Relaxed surfaces of BiRu2O6 (P-31m)

Miller indices refer to the conventional cell with roughly a = 5.3 Å, c = 4.9 Å. A slab's termination, or an adsorbate's site, needn't be the most stable one. Unless it was free, the lattice is the bulk crystal's, which may come from another functional.

A (0001) slab (8 Bi, 48 O and 16 Ru atoms), relaxed in r2SCAN:
72
Lattice="5.1977 0 0 0 9.0026 0 0 0 34.1541" pbc="T T F"
Bi 5.191 0 7.586
O 0.917 1.566 8.609
O 3.535 2.778 8.63
O 0.615 4.501 8.627
O 3.535 6.225 8.63
O 0.917 7.437 8.609
O 3.384 0 8.66
Ru 2.628 1.543 9.723
Ru 5.162 3.034 9.671
Ru 5.162 5.968 9.671
Ru 2.628 7.459 9.723
O 4.464 4.501 10.727
O 1.906 0 10.789
O 4.239 1.691 10.806
O 1.64 2.891 10.752
O 1.64 6.112 10.752
O 4.239 7.311 10.806
Bi 2.524 4.501 12.139
Bi 0.061 0 12.165
O 0.952 1.628 13.545
O 0.674 4.501 13.527
O 0.952 7.375 13.545
O 3.31 0 13.576
O 3.527 2.842 13.556
O 3.527 6.161 13.556
Ru 2.602 1.501 14.604
Ru 5.185 2.999 14.629
Ru 5.185 6.004 14.629
Ru 2.602 7.502 14.604
O 1.911 0 15.702
O 4.261 1.66 15.683
O 1.639 2.876 15.685
O 4.477 4.501 15.66
O 1.639 6.127 15.685
O 4.261 7.342 15.683
Bi 0.051 0 17.095
Bi 2.547 4.501 17.06
O 3.319 0 18.494
O 0.959 1.625 18.469
O 3.536 2.841 18.472
O 0.688 4.501 18.453
O 3.536 6.162 18.472
O 0.959 7.377 18.469
Ru 2.611 1.503 19.526
Ru 2.611 7.5 19.526
Ru 5.195 3 19.551
Ru 5.195 6.002 19.551
O 1.925 0 20.628
O 4.269 1.66 20.599
O 1.647 2.873 20.61
O 4.486 4.501 20.579
O 1.647 6.129 20.61
O 4.269 7.343 20.599
Bi 0.074 0 22.016
Bi 2.538 4.501 21.99
O 3.557 2.81 23.349
O 3.557 6.192 23.349
O 3.332 0 23.427
O 0.958 1.61 23.403
O 0.692 4.501 23.366
O 0.958 7.392 23.403
Ru 5.169 2.958 24.431
Ru 5.169 6.045 24.431
Ru 2.634 1.467 24.484
Ru 2.634 7.536 24.484
O 1.984 0 25.528
O 4.261 1.724 25.525
O 1.682 2.936 25.546
O 4.412 4.501 25.495
O 1.682 6.067 25.546
O 4.261 7.279 25.525
Bi 2.606 4.501 26.568

A (0001) slab (4 Bi, 24 O and 8 Ru atoms, net moment 1.9 μB), relaxed in r2SCAN with the first 18 atoms held:
36
Lattice="5.1977 0 0 -2.5988 4.5013 0 0 0 32.7568" pbc="T T F"
Bi 0 0 12.154
O 3.304 0 13.551
O 0.947 1.64 13.551
O -1.652 2.861 13.551
Ru 2.599 1.5 14.615
Ru 0 3.001 14.615
O 1.894 0 15.68
O -0.947 1.64 15.68
O 1.652 2.861 15.68
Bi 0 0 17.077
O 3.304 0 18.474
O 0.947 1.64 18.474
O -1.652 2.861 18.474
Ru 2.599 1.5 19.539
Ru 0 3.001 19.539
O 1.894 0 20.603
O -0.947 1.64 20.603
O 1.652 2.861 20.603
Bi 0 0 7.528
O 3.363 0 8.511
O 0.917 1.589 8.511
O -1.682 2.913 8.511
Ru 2.599 1.5 9.715
Ru 0 3.001 9.715
O 1.91 0 10.755
O -0.955 1.654 10.755
O 1.644 2.848 10.755
Bi 0 0 22.186
O 3.328 0 23.443
O 0.935 1.619 23.443
O -1.664 2.882 23.443
Ru 2.599 1.5 24.578
Ru 0 3.001 24.578
O 1.95 0 25.555
O -0.975 1.689 25.555
O 1.624 2.813 25.555

A (10-12) slab (10 Bi, 60 O and 20 Ru atoms), relaxed in r2SCAN:
90
Lattice="5.1977 0 0 0 20.522 0 0 0 24.9673" pbc="T T F"
O 2.033 1.182 6.584
O 2.033 11.441 6.584
O 3.084 8.567 7.134
O 3.083 18.829 7.133
Ru 2.875 0.093 7.566
Ru 2.876 10.353 7.566
O 0.941 6.988 8.028
O 0.941 17.25 8.027
O 4.292 0.782 8.432
Bi 2.579 4.019 8.422
O 4.292 11.042 8.432
Bi 2.579 14.28 8.421
O 3.506 5.911 8.573
O 3.505 16.172 8.571
Ru 2.558 7.709 8.826
Ru 2.558 17.971 8.825
O 1.834 9.538 8.944
O 1.833 19.8 8.944
O 0.749 4.54 9.347
O 0.748 14.801 9.345
Ru 5.188 6.444 9.562
Ru 5.188 16.705 9.561
O 4.211 8.133 9.823
O 4.211 18.394 9.822
O 3.479 3.238 10.157
O 3.478 13.498 10.156
Bi 5.19 10.218 10.344
Bi 5.19 20.48 10.343
O 1.632 7.054 10.449
O 1.631 17.315 10.448
O 0.926 2.048 10.734
O 0.926 12.309 10.733
Ru 5.189 3.806 11.07
Ru 5.189 14.067 11.068
O 4.496 5.642 11.259
O 4.495 15.903 11.257
O 3.309 0.609 11.463
O 3.309 10.87 11.464
Ru 2.541 2.445 11.806
Ru 2.54 12.706 11.805
O 1.584 4.194 12.071
O 1.583 14.455 12.069
O 1.005 9.51 12.386
O 1.005 19.771 12.385
Bi 2.599 6.312 12.484
Bi 2.598 16.573 12.483
O 4.193 3.113 12.583
O 4.193 13.374 12.582
O 3.615 8.429 12.898
O 3.614 18.69 12.896
Ru 2.657 10.179 13.162
Ru 2.657 20.439 13.161
O 1.889 1.753 13.504
O 1.889 12.015 13.503
O 0.702 6.981 13.71
O 0.702 17.242 13.708
Ru 0.009 8.818 13.899
Ru 0.008 19.079 13.898
O 4.272 0.314 14.233
O 4.272 10.575 14.234
O 3.567 5.569 14.52
O 3.566 15.83 14.518
Bi 0.008 2.405 14.624
Bi 0.008 12.666 14.623
O 1.719 9.386 14.812
O 1.719 19.647 14.81
O 0.987 4.49 15.146
O 0.986 14.752 15.145
Ru 0.01 6.18 15.407
Ru 0.009 16.441 15.405
O 4.45 8.083 15.622
O 4.449 18.344 15.62
O 3.364 3.085 16.024
O 3.364 13.347 16.023
Ru 2.64 4.913 16.142
Ru 2.64 15.175 16.141
O 1.693 6.712 16.396
O 1.692 16.973 16.394
O 0.905 1.581 16.536
Bi 2.619 8.604 16.547
O 0.905 11.842 16.535
Bi 2.618 18.866 16.546
O 4.257 5.635 16.94
O 4.256 15.897 16.939
Ru 2.322 2.269 17.401
Ru 2.322 12.531 17.401
O 2.114 4.056 17.834
O 2.114 14.318 17.834
O 3.164 1.181 18.383
O 3.164 11.443 18.383

A (10-11) slab (8 Bi, 48 O and 16 Ru atoms), relaxed in r2SCAN:
72
Lattice="5.1977 0 0 0 13.3421 0 0 0 26.7645" pbc="T T F"
O 5.101 5.378 7.238
O 2.502 12.049 7.238
O 3.632 2.949 7.387
O 1.033 9.62 7.386
O 1.017 2.316 7.965
O 3.616 8.987 7.965
Ru 0.012 3.899 8.102
Ru 2.611 10.57 8.101
Bi 2.409 6.633 8.469
Bi 5.007 13.304 8.469
Ru 2.64 2.829 8.941
O 1.783 4.598 8.885
Ru 0.041 9.5 8.941
O 4.382 11.269 8.884
O 3.278 0.924 9.313
O 0.679 7.595 9.313
O 4.305 3.713 9.724
O 1.706 10.383 9.724
O 3.349 6.58 10.391
O 0.75 13.251 10.391
O 1.807 2.507 10.749
O 4.406 9.178 10.749
Ru 2.456 0.697 11.127
Ru 5.055 7.368 11.127
O 0.75 5.667 11.512
O 3.349 12.338 11.511
Bi 0.047 3.502 11.899
Bi 2.646 10.173 11.899
O 4.065 1.38 12.019
O 1.466 8.052 12.019
Ru 2.479 6.398 12.234
Ru 5.078 13.068 12.234
O 3.29 4.682 12.64
O 0.692 11.353 12.64
O 1.468 0.738 12.821
O 4.066 7.409 12.821
O 1.131 3.492 13.944
O 3.73 10.163 13.944
O 1.907 6.219 14.124
O 4.506 12.89 14.124
Ru 2.719 4.504 14.53
Ru 0.12 11.175 14.53
O 3.732 2.85 14.746
O 1.133 9.521 14.746
Bi 2.552 0.728 14.865
Bi 5.15 7.399 14.865
O 4.448 5.234 15.253
O 1.849 11.905 15.253
Ru 0.143 3.533 15.638
Ru 2.742 10.205 15.638
O 0.792 1.723 16.015
O 3.391 8.394 16.015
O 1.849 4.322 16.373
O 4.448 10.993 16.373
O 3.491 0.518 17.041
O 0.893 7.189 17.041
O 4.518 3.307 17.451
O 1.92 9.978 17.451
Ru 5.157 1.401 17.824
Ru 2.558 8.072 17.823
O 3.414 6.303 17.879
O 0.816 12.974 17.88
Bi 2.789 4.269 18.296
Bi 0.19 10.94 18.296
Ru 2.587 0.332 18.663
Ru 5.186 7.003 18.663
O 1.582 1.914 18.8
O 4.181 8.585 18.799
O 4.164 1.282 19.378
O 1.566 7.953 19.378
O 0.096 5.524 19.527
O 2.695 12.194 19.527
